Relaxed surfaces of LaHf3N5 (Cmcm)

Miller indices refer to the conventional cell with roughly a = 3.2 Å, b = 10.7 Å, c = 13.8 Å. A slab's termination, or an adsorbate's site, needn't be the most stable one. Unless it was free, the lattice is the bulk crystal's, which may come from another functional.

A (130) slab (30 Hf, 10 La and 50 N atoms), relaxed in r2SCAN:
90
Lattice="7.2218 0 0 0 13.7055 0 0 0 27.2831" pbc="T T F"
La 4.185 3.426 7.74
N 6.503 3.426 7.833
N 2.031 1.816 8.225
N 2.031 5.037 8.225
Hf 7.177 1.542 8.483
Hf 7.177 5.311 8.483
N 5.028 0.642 8.771
N 5.028 6.211 8.771
Hf 2.886 0.129 9.009
Hf 2.886 6.724 9.009
N 0.658 7.476 9.208
N 0.658 13.083 9.208
Hf 5.796 8.267 9.451
La 1.77 10.279 9.5
Hf 5.796 12.291 9.451
N 3.678 8.663 9.622
N 6.508 10.279 9.629
N 3.678 11.895 9.622
N 4.397 3.426 10.132
La 1.987 3.426 10.183
N 7.103 1.874 10.518
N 7.103 4.979 10.518
Hf 5.012 1.58 10.769
Hf 5.012 5.272 10.769
N 2.859 0.709 11.02
N 2.859 6.144 11.02
Hf 0.725 6.865 11.255
Hf 0.725 13.693 11.255
N 5.816 7.608 11.466
N 5.816 12.95 11.466
Hf 3.628 8.428 11.715
Hf 3.628 12.13 11.715
N 1.56 8.705 11.987
N 1.56 11.853 11.987
La 6.761 10.279 12.154
N 4.322 10.279 12.25
N 2.267 3.426 12.657
La 7.063 3.426 12.651
N 4.953 1.829 12.897
N 4.953 5.024 12.897
Hf 2.853 1.531 13.173
Hf 2.853 5.322 13.173
N 0.697 0.696 13.409
N 0.697 6.157 13.409
Hf 5.786 0 13.642
Hf 5.786 6.853 13.642
N 3.654 7.549 13.874
N 3.654 13.01 13.874
Hf 1.498 8.383 14.11
Hf 1.498 12.175 14.11
N 6.619 8.681 14.386
N 6.619 11.877 14.386
N 2.084 10.279 14.626
La 4.51 10.279 14.632
N 0.028 3.426 15.033
La 4.812 3.426 15.129
N 2.791 1.852 15.296
N 2.791 5 15.296
Hf 0.723 1.575 15.568
Hf 0.723 5.277 15.568
N 5.757 0.755 15.817
N 5.757 6.097 15.817
Hf 3.625 0.013 16.028
Hf 3.625 6.84 16.028
N 1.492 7.561 16.264
N 1.492 12.997 16.264
Hf 6.56 8.433 16.514
Hf 6.56 12.125 16.514
N 4.47 8.727 16.765
N 4.47 11.831 16.765
La 2.364 10.279 17.1
N 7.175 10.279 17.151
N 0.673 1.811 17.661
N 5.065 3.426 17.654
N 0.673 5.042 17.661
Hf 5.777 1.414 17.832
La 2.581 3.426 17.784
Hf 5.777 5.438 17.832
N 3.693 0.623 18.075
N 3.693 6.23 18.075
Hf 1.465 6.982 18.274
Hf 1.465 13.577 18.274
N 6.545 7.495 18.512
N 6.545 13.064 18.512
Hf 4.395 8.394 18.8
Hf 4.395 12.164 18.8
N 2.32 8.669 19.058
N 2.32 11.89 19.058
La 0.165 10.279 19.543
N 5.07 10.279 19.45

A (131) slab (30 Hf, 10 La and 50 N atoms), relaxed in r2SCAN with the first 35 atoms held:
90
Lattice="7.2218 0 0 2.1643 13.9132 0 0 0 27.7493" pbc="T T F"
Hf 7.951 5.514 11.79
N 5.814 6.156 12.151
N 4.948 0.285 12.538
La 7.052 1.904 12.543
Hf 3.668 6.934 12.526
N 2.249 1.902 12.554
N 2.865 12.991 12.848
Hf 5.012 13.85 12.759
N 1.567 7.187 12.852
Hf 7.951 12.264 12.97
N 4.948 3.428 13.088
N 5.814 11.537 13.091
Hf 3.668 10.678 13.18
Hf 2.847 3.681 13.413
N 4.266 8.713 13.385
La 6.685 8.711 13.396
N 8.789 10.33 13.401
N 0.701 4.459 13.789
Hf 5.786 5.101 14.149
N 3.65 5.744 14.51
La 4.888 1.491 14.903
N 7.307 1.49 14.913
Hf 1.504 6.522 14.885
N 4.948 13.786 14.898
Hf 2.847 13.438 15.118
N 6.625 6.775 15.211
N 7.923 12.578 15.207
Hf 5.786 11.852 15.329
N 2.784 3.016 15.447
Hf 8.725 10.266 15.54
N 3.65 11.125 15.45
N 2.101 8.301 15.745
Hf 0.683 3.269 15.772
La 4.521 8.299 15.755
N 6.625 9.918 15.76
La 4.196 2.784 7.742
N 6.518 2.761 7.803
N 2.044 1.145 7.931
Hf 7.181 0.818 8.142
La 3.739 10.15 8.207
N 7.208 13.826 8.259
Hf 5.073 13.299 8.438
N 2.036 4.274 8.475
N 1.587 9.859 8.502
N 2.912 12.47 8.453
Hf 7.937 11.682 8.614
N 5.853 11.24 8.689
Hf 7.188 4.485 8.792
N 5.032 5.285 9.217
Hf 2.902 5.777 9.549
N 7.871 6.465 9.91
N 4.408 2.345 10.093
N 7.111 0.757 10.201
La 2.005 2.347 10.153
Hf 5.814 7.172 10.285
Hf 5.022 0.416 10.416
N 3.722 7.565 10.469
N 5.015 13.475 10.508
Hf 2.901 12.691 10.644
N 7.11 3.785 10.735
La 1.66 9.041 10.735
N 7.963 11.964 10.705
Hf 5.8 10.994 10.8
Hf 5.02 4.041 11.042
N 6.44 9.058 10.954
N 3.728 10.752 10.992
N 2.872 4.857 11.432
N 5.745 3.902 16.079
Hf 3.613 4.68 16.431
N 1.483 5.361 16.874
N 2.817 13.376 17.211
Hf 6.611 6.303 17.327
Hf 7.934 12.95 17.327
N 5.061 1.026 17.427
N 5.842 12.159 17.446
La 2.589 1.013 17.5
Hf 3.61 11.37 17.53
N 4.475 6.371 17.57
N 8.701 10.854 17.687
N 0.71 2.662 17.795
Hf 6.528 9.943 17.809
Hf 5.827 2.906 17.935
N 4.468 9.58 18.01
N 7.196 8.017 18.154
N 3.759 3.672 18.374
La 2.328 7.962 18.371
Hf 1.397 4.486 18.766
N 6.534 4.837 18.99
Hf 4.4 5.347 19.309
N 2.515 5.921 19.77

A (001) slab (6 Hf, 2 La and 10 N atoms), relaxed in r2SCAN with the first 8 atoms held:
18
Lattice="3.228 0 0 1.614 5.3581 0 0 0 27.7501" pbc="T T F"
Hf 3.228 2.855 11.177
N 1.614 4.228 11.482
La 1.614 0.247 13.077
N 3.228 2.049 13.077
N 1.614 4.228 14.673
Hf 3.228 2.855 14.978
N 1.614 1.421 15.809
Hf 0 0 16.504
N 3.228 1.175 7.872
Hf 1.614 2.297 8.348
N 3.228 3.872 9.022
Hf 1.614 5.236 9.533
N 1.614 1.443 10.279
N 3.228 3.942 17.196
Hf 1.614 2.505 18.041
N 3.228 1.113 18.363
N 1.614 3.451 19.821
La 3.228 5 19.833
